Relaxed structures: amorphous La0.6Si0.4O1.03N0.44 on 4H-SiC

The learned potential PET-MAD made the insulator by melting and quenching. DFT then relaxed each cell, the stacks only partly.

A periodic stack with two interfaces, and hydrogen caps where the channel is cut (C120H24La24N20O50Si136), relaxed in r2SCAN:
374
Lattice="9.2284 5.328 0 -9.2284 5.328 0 0 0 46.8978" pbc="T T T"
Si -6.136 5.308 0.02
Si 3.1 5.305 0.047
Si -1.493 7.978 0.007
Si -1.553 2.654 0.407
C 7.713 4.454 0.54
C 0.02 1.778 0.612
C -4.588 4.441 0.615
C -1.51 4.444 0.606
C 1.556 4.417 0.647
C 4.649 4.439 0.643
C -6.136 7.091 0.637
C -3.054 7.09 0.564
C 3.066 7.081 0.644
C 6.127 7.098 0.607
C 1.54 9.763 0.644
C 0.022 7.114 0.678
Si -4.613 4.445 2.493
Si -1.535 4.45 2.54
Si 1.546 4.435 2.516
Si 4.625 4.436 2.502
Si -6.144 7.105 2.506
Si -3.08 7.101 2.476
Si 0.012 7.109 2.524
Si 3.068 7.101 2.508
Si 6.134 7.098 2.537
Si -1.533 9.765 2.473
Si 1.533 9.758 2.508
Si 0.014 1.773 2.553
C -1.538 0.888 3.142
C 1.538 0.888 3.142
C -6.152 3.552 3.142
C -3.076 3.552 3.142
C 0 3.552 3.142
C 3.076 3.552 3.142
C 6.152 3.552 3.142
C -4.614 6.216 3.142
C -1.538 6.216 3.142
C 1.538 6.216 3.142
C 4.614 6.216 3.142
C 0 8.88 3.142
Si -1.538 0.888 5.036
Si 1.538 0.888 5.036
Si -6.152 3.552 5.036
Si -3.076 3.552 5.036
Si 0 3.552 5.036
Si 3.076 3.552 5.036
Si 6.152 3.552 5.036
Si -4.614 6.216 5.036
Si -1.538 6.216 5.036
Si 1.538 6.216 5.036
Si 4.614 6.216 5.036
Si 0 8.88 5.036
C -3.076 1.776 5.666
C 0 1.776 5.666
C 3.076 1.776 5.666
C -7.69 4.44 5.666
C -4.614 4.44 5.666
C -1.538 4.44 5.666
C 1.538 4.44 5.666
C 4.614 4.44 5.666
C 7.69 4.44 5.666
C -3.076 7.104 5.666
C 0 7.104 5.666
C 3.076 7.104 5.666
Si -3.076 1.776 7.554
Si 0 1.776 7.554
Si 3.076 1.776 7.554
Si -7.69 4.44 7.554
Si -4.614 4.44 7.554
Si -1.538 4.44 7.554
Si 1.538 4.44 7.554
Si 4.614 4.44 7.554
Si 7.69 4.44 7.554
Si -3.076 7.104 7.554
Si 0 7.104 7.554
Si 3.076 7.104 7.554
C 0 0 8.178
C -4.614 2.664 8.178
C -1.538 2.664 8.178
C 1.538 2.664 8.178
C 4.614 2.664 8.178
C -6.152 5.328 8.178
C -3.076 5.328 8.178
C 0 5.328 8.178
C 3.076 5.328 8.178
C 6.152 5.328 8.178
C -1.538 7.992 8.178
C 1.538 7.992 8.178
Si 0 0 10.071
Si -4.614 2.664 10.071
Si -1.538 2.664 10.071
Si 1.538 2.664 10.071
Si 4.614 2.664 10.071
Si -6.152 5.328 10.071
Si -3.076 5.328 10.071
Si 0 5.328 10.071
Si 3.076 5.328 10.071
Si 6.152 5.328 10.071
Si -1.538 7.992 10.071
Si 1.538 7.992 10.071
C -3.076 1.776 10.702
C 0 1.776 10.702
C 3.076 1.776 10.702
C -7.69 4.44 10.702
C -4.614 4.44 10.702
C -1.538 4.44 10.702
C 1.538 4.44 10.702
C 4.614 4.44 10.702
C 7.69 4.44 10.702
C -3.076 7.104 10.702
C 0 7.104 10.702
C 3.076 7.104 10.702
H -3.076 1.776 11.772
H 0 1.776 11.772
H 3.076 1.776 11.772
H -7.69 4.44 11.772
H -4.614 4.44 11.772
H -1.538 4.44 11.772
H 1.538 4.44 11.772
H 4.614 4.44 11.772
H 7.69 4.44 11.772
H -3.076 7.104 11.772
H 0 7.104 11.772
H 3.076 7.104 11.772
H -3.076 1.776 15.632
H 0 1.776 15.632
H 3.076 1.776 15.632
H -7.69 4.44 15.632
H -4.614 4.44 15.632
H -1.538 4.44 15.632
H 1.538 4.44 15.632
H 4.614 4.44 15.632
H 7.69 4.44 15.632
H -3.076 7.104 15.632
H 0 7.104 15.632
H 3.076 7.104 15.632
C -3.076 1.776 16.702
C 0 1.776 16.702
C 3.076 1.776 16.702
C -7.69 4.44 16.702
C -4.614 4.44 16.702
C -1.538 4.44 16.702
C 1.538 4.44 16.702
C 4.614 4.44 16.702
C 7.69 4.44 16.702
C -3.076 7.104 16.702
C 0 7.104 16.702
C 3.076 7.104 16.702
Si 0 0 17.333
Si -4.614 2.664 17.333
Si -1.538 2.664 17.333
Si 1.538 2.664 17.333
Si 4.614 2.664 17.333
Si -6.152 5.328 17.333
Si -3.076 5.328 17.333
Si 0 5.328 17.333
Si 3.076 5.328 17.333
Si 6.152 5.328 17.333
Si -1.538 7.992 17.333
Si 1.538 7.992 17.333
C 0 0 19.227
C -4.614 2.664 19.227
C -1.538 2.664 19.227
C 1.538 2.664 19.227
C 4.614 2.664 19.227
C -6.152 5.328 19.227
C -3.076 5.328 19.227
C 0 5.328 19.227
C 3.076 5.328 19.227
C 6.152 5.328 19.227
C -1.538 7.992 19.227
C 1.538 7.992 19.227
Si -3.076 1.776 19.85
Si 0 1.776 19.85
Si 3.076 1.776 19.85
Si -7.69 4.44 19.85
Si -4.614 4.44 19.85
Si -1.538 4.44 19.85
Si 1.538 4.44 19.85
Si 4.614 4.44 19.85
Si 7.69 4.44 19.85
Si -3.076 7.104 19.85
Si 0 7.104 19.85
Si 3.076 7.104 19.85
C -3.076 1.776 21.738
C 0 1.776 21.738
C 3.076 1.776 21.738
C -7.69 4.44 21.738
C -4.614 4.44 21.738
C -1.538 4.44 21.738
C 1.538 4.44 21.738
C 4.614 4.44 21.738
C 7.69 4.44 21.738
C -3.076 7.104 21.738
C 0 7.104 21.738
C 3.076 7.104 21.738
Si -1.538 0.888 22.369
Si 1.538 0.888 22.369
Si -6.152 3.552 22.369
Si -3.076 3.552 22.369
Si 0 3.552 22.369
Si 3.076 3.552 22.369
Si 6.152 3.552 22.369
Si -4.614 6.216 22.369
Si -1.538 6.216 22.369
Si 1.538 6.216 22.369
Si 4.614 6.216 22.369
Si 0 8.88 22.369
C -1.538 0.888 24.262
C 1.538 0.888 24.262
C -6.152 3.552 24.262
C -3.076 3.552 24.262
C 0 3.552 24.262
C 3.076 3.552 24.262
C 6.152 3.552 24.262
C -4.614 6.216 24.262
C -1.538 6.216 24.262
C 1.538 6.216 24.262
C 4.614 6.216 24.262
C 0 8.88 24.262
Si -0.006 1.763 24.793
Si -1.558 4.446 24.826
Si 1.544 4.456 24.807
Si -3.052 1.79 24.943
Si 3.049 1.78 24.878
Si -4.615 4.429 24.942
Si 4.622 4.448 24.867
Si 7.696 4.445 24.93
Si -3.071 7.098 24.891
Si -0.004 7.084 24.936
Si 3.075 7.106 24.947
Si 1.528 9.75 24.946
C -0.012 1.733 26.58
C -1.611 4.474 26.633
C 1.578 4.495 26.617
C -4.626 4.444 26.844
C 7.686 4.45 26.817
C 4.621 4.451 26.781
C -3.096 7.092 26.838
C 1.494 9.733 26.85
C -3.019 1.814 26.91
C 2.979 1.81 26.917
C -0.037 7.028 26.878
C 3.087 7.085 26.869
Si 4.587 2.668 27.092
Si 1.284 2.815 27.232
Si -1.341 2.783 27.283
Si -0.025 5.111 27.291
Si 3.053 5.278 27.439
Si -0.026 0.09 27.496
Si -4.605 2.671 27.539
Si -6.196 5.278 27.456
Si -3.051 5.288 27.547
Si 6.167 5.335 27.485
Si 1.503 7.923 27.538
Si -1.549 8.017 27.477
N -0.001 3.555 28.461
O 2.958 4.964 29.022
N -0.079 0.53 29.129
O -6.217 5.338 29.071
O 6.003 5.338 29.103
O -1.578 8.085 29.1
O -4.57 2.648 29.179
N -2.778 5.206 29.213
O 1.386 7.765 29.155
La 1.914 1.986 30.131
La -2.133 1.844 30.344
La -0.917 6.075 30.507
La 0.127 9.379 30.609
La -4.644 4.792 30.652
La 5.827 3.605 30.83
La 3.246 6.556 30.761
O -5.111 7.297 30.984
O 2.638 8.741 31.538
O 7.296 5.418 31.637
O -7.804 5.668 31.739
O 1.189 5.979 31.707
O 1.392 3.349 31.805
O -1.515 7.838 31.822
O -3.511 2.734 32.043
O 4.428 4.953 32.222
O -0.853 4.599 32.529
Si -6.99 4.554 32.648
Si 0.782 4.652 32.591
O -5.649 5.321 33.116
La 3.291 2.747 33.42
La 5.981 6.118 33.701
O 1.266 9.212 33.749
La -3.403 4.563 33.98
O 1.607 4.576 33.989
O -3.748 6.991 34.204
La -0.975 8.251 34.403
O 1.753 1.898 34.797
O 7.954 5.632 34.826
O 0.12 6.586 34.963
N -5.228 3.62 35.331
La 2.326 6.662 35.351
N 5.183 3.94 35.495
La -7.022 5.122 35.739
Si -3.819 7.631 35.707
La 0.299 3.35 35.789
N -2.513 3.493 35.839
N 4.872 6.509 35.911
Si -4.084 2.818 36.314
Si 8.297 5.485 36.417
O -2.455 7.156 36.447
O -5.077 6.913 36.529
Si 5.287 5.116 36.736
O 2.177 4.528 36.777
N -0.032 9.412 36.755
O -0.154 1.435 37.078
O 6.87 5.226 37.229
O 2.169 7.188 37.605
La -2.605 4.924 37.929
O -4.228 3.079 37.983
O -0.413 5.925 38.008
O -6.501 5.538 38.054
Si -5.498 6.81 38.136
Si 2.811 4.41 38.269
N 4.521 4.84 38.307
La -1.562 8.303 38.298
O 2.784 2.76 38.641
Si 1.012 6.512 38.572
N -4.09 6.68 39.035
La -8.479 5.09 39.225
N 1.879 5.239 39.456
N 0.555 7.797 39.614
La 3.375 7.888 39.633
Si 5.316 4.88 39.896
O 6.941 4.86 39.856
O -1.919 4.264 39.983
O 0.371 1.616 40.404
O -6.662 4.667 40.591
La -1.801 2.148 40.725
O 4.748 3.51 40.673
O 4.896 6.25 40.736
Si -4.072 7.162 40.661
La -0.474 5.927 41.014
La 2.063 3.012 41.211
O -2.55 7.113 41.251
N -5.07 6.458 41.855
Si -6.162 5.138 42.071
O 0.017 3.852 42.189
O -2.401 2.24 42.932
N -5.902 3.659 42.862
O -7.435 6.04 42.932
O 3.173 3.979 43.039
O -0.433 6.98 43.082
La 4.897 6.472 43.499
La -3.19 7.004 43.663
La -0.868 3.52 44.126
Si 3.018 8.87 44.502
Si 3.148 3.576 44.575
Si -7.541 6.182 44.552
Si 0.096 7.074 44.593
N 1.711 2.563 45.091
N 4.517 2.745 45.147
N 1.495 8.016 45.111
O 0.242 0.334 45.214
N -6.309 5.191 45.205
O -2.907 5.225 45.174
N 0.09 5.494 45.224
O 6.112 5.479 45.2
N 4.327 8.018 45.199
O 3.083 5.072 45.316
O -1.288 7.878 45.269
Si -9.189 5.332 46.843
Si -3.062 5.303 46.793
Si 6.149 5.323 46.791
Si -4.599 7.998 46.844
Si 1.589 2.665 46.887
Si 0.07 5.363 46.889
Si 1.545 7.985 46.872
Si 4.562 7.997 46.85

A periodic stack with two interfaces, and hydrogen caps where the channel is cut (C120H24La24N20O50Si136), relaxed in r2SCAN:
374
Lattice="9.2284 5.328 0 -9.2284 5.328 0 0 0 46.134" pbc="T T T"
Si -0.003 0.01 0.035
Si -0.057 5.344 -0.004
Si 6.13 5.292 0.046
Si -1.569 8.004 0.05
Si -6.193 5.311 0.055
Si -3.093 5.323 0.111
Si -4.641 7.974 0.128
C -4.634 4.394 0.548
C -0.01 1.772 0.624
C 3.039 1.764 0.607
C 1.487 4.439 0.567
C 7.69 4.444 0.639
C -0.011 7.112 0.599
C 3.073 7.097 0.56
C 6.145 7.08 0.591
C -1.556 4.442 0.66
C 4.576 4.435 0.658
C -3.094 7.096 0.718
C 1.519 9.754 0.661
Si 0.001 1.776 2.502
Si 3.062 1.775 2.511
Si -4.62 4.423 2.498
Si -1.533 4.44 2.53
Si 1.525 4.439 2.481
Si 4.603 4.444 2.526
Si 7.694 4.441 2.527
Si 0.003 7.105 2.504
Si 3.078 7.104 2.472
Si 6.148 7.097 2.496
Si 1.535 9.762 2.527
Si -3.075 7.102 2.56
C -1.538 0.888 3.142
C 1.538 0.888 3.142
C -6.152 3.552 3.142
C -3.076 3.552 3.142
C 0 3.552 3.142
C 3.076 3.552 3.142
C 6.152 3.552 3.142
C -4.614 6.216 3.142
C -1.538 6.216 3.142
C 1.538 6.216 3.142
C 4.614 6.216 3.142
C 0 8.88 3.142
Si -1.538 0.888 5.036
Si 1.538 0.888 5.036
Si -6.152 3.552 5.036
Si -3.076 3.552 5.036
Si 0 3.552 5.036
Si 3.076 3.552 5.036
Si 6.152 3.552 5.036
Si -4.614 6.216 5.036
Si -1.538 6.216 5.036
Si 1.538 6.216 5.036
Si 4.614 6.216 5.036
Si 0 8.88 5.036
C -3.076 1.776 5.666
C 0 1.776 5.666
C 3.076 1.776 5.666
C -7.69 4.44 5.666
C -4.614 4.44 5.666
C -1.538 4.44 5.666
C 1.538 4.44 5.666
C 4.614 4.44 5.666
C 7.69 4.44 5.666
C -3.076 7.104 5.666
C 0 7.104 5.666
C 3.076 7.104 5.666
Si -3.076 1.776 7.554
Si 0 1.776 7.554
Si 3.076 1.776 7.554
Si -7.69 4.44 7.554
Si -4.614 4.44 7.554
Si -1.538 4.44 7.554
Si 1.538 4.44 7.554
Si 4.614 4.44 7.554
Si 7.69 4.44 7.554
Si -3.076 7.104 7.554
Si 0 7.104 7.554
Si 3.076 7.104 7.554
C 0 0 8.178
C -4.614 2.664 8.178
C -1.538 2.664 8.178
C 1.538 2.664 8.178
C 4.614 2.664 8.178
C -6.152 5.328 8.178
C -3.076 5.328 8.178
C 0 5.328 8.178
C 3.076 5.328 8.178
C 6.152 5.328 8.178
C -1.538 7.992 8.178
C 1.538 7.992 8.178
Si 0 0 10.071
Si -4.614 2.664 10.071
Si -1.538 2.664 10.071
Si 1.538 2.664 10.071
Si 4.614 2.664 10.071
Si -6.152 5.328 10.071
Si -3.076 5.328 10.071
Si 0 5.328 10.071
Si 3.076 5.328 10.071
Si 6.152 5.328 10.071
Si -1.538 7.992 10.071
Si 1.538 7.992 10.071
C -3.076 1.776 10.702
C 0 1.776 10.702
C 3.076 1.776 10.702
C -7.69 4.44 10.702
C -4.614 4.44 10.702
C -1.538 4.44 10.702
C 1.538 4.44 10.702
C 4.614 4.44 10.702
C 7.69 4.44 10.702
C -3.076 7.104 10.702
C 0 7.104 10.702
C 3.076 7.104 10.702
H -3.076 1.776 11.772
H 0 1.776 11.772
H 3.076 1.776 11.772
H -7.69 4.44 11.772
H -4.614 4.44 11.772
H -1.538 4.44 11.772
H 1.538 4.44 11.772
H 4.614 4.44 11.772
H 7.69 4.44 11.772
H -3.076 7.104 11.772
H 0 7.104 11.772
H 3.076 7.104 11.772
H -3.076 1.776 15.632
H 0 1.776 15.632
H 3.076 1.776 15.632
H -7.69 4.44 15.632
H -4.614 4.44 15.632
H -1.538 4.44 15.632
H 1.538 4.44 15.632
H 4.614 4.44 15.632
H 7.69 4.44 15.632
H -3.076 7.104 15.632
H 0 7.104 15.632
H 3.076 7.104 15.632
C -3.076 1.776 16.702
C 0 1.776 16.702
C 3.076 1.776 16.702
C -7.69 4.44 16.702
C -4.614 4.44 16.702
C -1.538 4.44 16.702
C 1.538 4.44 16.702
C 4.614 4.44 16.702
C 7.69 4.44 16.702
C -3.076 7.104 16.702
C 0 7.104 16.702
C 3.076 7.104 16.702
Si 0 0 17.333
Si -4.614 2.664 17.333
Si -1.538 2.664 17.333
Si 1.538 2.664 17.333
Si 4.614 2.664 17.333
Si -6.152 5.328 17.333
Si -3.076 5.328 17.333
Si 0 5.328 17.333
Si 3.076 5.328 17.333
Si 6.152 5.328 17.333
Si -1.538 7.992 17.333
Si 1.538 7.992 17.333
C 0 0 19.227
C -4.614 2.664 19.227
C -1.538 2.664 19.227
C 1.538 2.664 19.227
C 4.614 2.664 19.227
C -6.152 5.328 19.227
C -3.076 5.328 19.227
C 0 5.328 19.227
C 3.076 5.328 19.227
C 6.152 5.328 19.227
C -1.538 7.992 19.227
C 1.538 7.992 19.227
Si -3.076 1.776 19.85
Si 0 1.776 19.85
Si 3.076 1.776 19.85
Si -7.69 4.44 19.85
Si -4.614 4.44 19.85
Si -1.538 4.44 19.85
Si 1.538 4.44 19.85
Si 4.614 4.44 19.85
Si 7.69 4.44 19.85
Si -3.076 7.104 19.85
Si 0 7.104 19.85
Si 3.076 7.104 19.85
C -3.076 1.776 21.738
C 0 1.776 21.738
C 3.076 1.776 21.738
C -7.69 4.44 21.738
C -4.614 4.44 21.738
C -1.538 4.44 21.738
C 1.538 4.44 21.738
C 4.614 4.44 21.738
C 7.69 4.44 21.738
C -3.076 7.104 21.738
C 0 7.104 21.738
C 3.076 7.104 21.738
Si -1.538 0.888 22.369
Si 1.538 0.888 22.369
Si -6.152 3.552 22.369
Si -3.076 3.552 22.369
Si 0 3.552 22.369
Si 3.076 3.552 22.369
Si 6.152 3.552 22.369
Si -4.614 6.216 22.369
Si -1.538 6.216 22.369
Si 1.538 6.216 22.369
Si 4.614 6.216 22.369
Si 0 8.88 22.369
C -1.538 0.888 24.262
C 1.538 0.888 24.262
C -6.152 3.552 24.262
C -3.076 3.552 24.262
C 0 3.552 24.262
C 3.076 3.552 24.262
C 6.152 3.552 24.262
C -4.614 6.216 24.262
C -1.538 6.216 24.262
C 1.538 6.216 24.262
C 4.614 6.216 24.262
C 0 8.88 24.262
Si 4.6 4.442 24.835
Si -1.532 9.763 24.831
Si -3.073 1.788 24.89
Si 0.012 1.779 24.934
Si -7.688 4.446 24.888
Si -4.614 4.442 24.938
Si -1.526 4.441 24.936
Si 1.543 4.441 24.917
Si -6.152 7.1 24.902
Si -3.069 7.089 24.856
Si 0.005 7.096 24.869
Si 3.075 7.111 24.919
C -7.692 4.45 26.75
C 4.595 4.469 26.715
C -3.043 7.09 26.69
C 0.028 7.107 26.719
C -1.531 9.766 26.72
C 1.572 4.449 26.803
C -6.129 7.113 26.777
C 3.09 7.125 26.838
C -3.054 1.798 26.9
C 0.033 1.776 26.853
C -4.598 4.446 26.859
C -1.501 4.445 26.852
Si 6.154 5.312 27.037
Si -4.563 8.004 27.307
Si -1.516 7.968 27.294
Si 1.53 8.014 27.349
Si -6.178 5.343 27.441
Si -0.001 10.635 27.443
Si -1.456 2.687 27.543
Si 1.598 2.686 27.478
Si 3.085 5.349 27.468
Si -3.037 5.36 27.47
Si 0.064 5.361 27.459
Si -4.631 2.688 27.552
N -4.268 8.165 28.936
N -1.467 7.963 29.025
O 1.326 8.058 29.009
O 1.691 2.698 29.106
O -6.332 5.317 29.057
O 3.206 5.364 29.096
O 0.215 5.476 29.068
N -0.145 10.364 29.125
O -4.613 2.689 29.203
O -1.406 2.68 29.185
N -2.981 5.622 29.188
Si -2.962 7.315 29.573
Si -0.087 8.753 29.665
La 0.988 1.134 30.636
La -4.704 4.777 30.595
La 3.727 3.546 30.727
La 6.378 6.748 30.713
La -0.941 4.71 30.833
La 2.25 6.601 30.935
O -3.21 7.538 31.149
O 0.15 8.463 31.233
O -5.927 6.601 31.45
O -2.946 3.545 31.669
O 4.622 5.553 31.738
O -1.02 0.845 31.95
N 1.408 4.52 31.872
La -1.886 8.331 32.816
N -1.387 6.15 32.964
Si -5.854 6.826 33.112
Si 1.322 3.567 33.307
N 1.709 1.912 33.352
O 4.34 2.845 33.412
O 2.732 7.094 33.359
N -5.235 5.403 33.798
O -0.235 3.656 33.929
La -2.757 4.278 33.94
La 4.354 5.36 34.133
La -0.558 1.098 34.241
La 0.471 6.232 34.242
O 0.268 8.611 34.204
O -2.741 1.873 34.441
O 2.168 4.42 34.494
La 2.828 8.856 34.91
N -1.868 9.537 35.449
Si -0.342 8.848 35.746
O -4.358 3.782 35.873
La -4.598 6.359 36.045
O -2.3 5.588 36.255
O 0.881 9.821 36.354
O -0.397 2.247 36.469
N 5.036 5.16 36.648
N -0.303 7.36 36.596
La 1.194 3.949 36.696
O 2.79 6.774 36.663
La -2.762 2.307 36.801
O 2.569 2.268 37.043
Si 6.549 4.324 37.016
Si -1.718 6.686 37.355
Si 3.906 5.995 37.592
N -2.941 7.964 37.647
La 0.587 0.818 38.053
N 7.524 5.347 38.051
O -5.175 5.632 38.066
O 2.966 4.92 38.46
O 4.649 7.111 38.572
La 1.083 7.604 38.705
N -1.235 5.996 38.887
La 3.948 2.575 38.953
O -2.125 3.37 39.085
N 0.716 3.861 39.071
La -4.618 4.169 39.578
Si -0.862 4.399 39.597
O -7.361 4.495 39.678
Si 1.946 4.764 39.906
O 5.34 4.441 40.055
La 6.723 6.32 40.065
N 1.594 6.319 40.417
La -2.233 7.69 40.503
O -4.431 6.329 40.593
O -0.022 0.789 40.658
O -0.207 8.776 40.815
Si 0.786 10.044 40.893
N 2.917 3.927 41.061
O -0.759 4.26 41.219
Si 4.47 4.491 41.491
O -4.665 3.537 41.997
O 4.388 6.124 42.075
O -2.565 1.914 42.271
N 5.531 3.463 42.335
O -7.615 4.842 42.32
O -2.187 6.281 42.374
La -0.239 2.552 42.748
La -4.726 6.064 42.781
La 1.8 6.228 42.788
Si 5.151 7.526 42.755
Si 5.99 3.516 43.914
Si -1.738 6.308 43.892
Si 1.485 9.777 43.909
O 4.759 7.739 44.344
N 1.517 8.169 44.335
O 1.44 2.655 44.403
O -0.331 5.574 44.413
N -1.821 7.934 44.444
O -1.501 2.79 44.544
O -6.366 5.237 44.507
O -9.042 5.284 44.5
O 2.961 5.304 44.466
O 6.119 5.01 44.554
O -2.998 5.446 44.579
O -4.503 7.969 44.614
Si 1.494 2.665 46.01
Si 4.63 7.911 45.999
Si -1.539 2.666 46.126
Si 3.037 5.309 46.067
Si 1.534 7.993 46.053
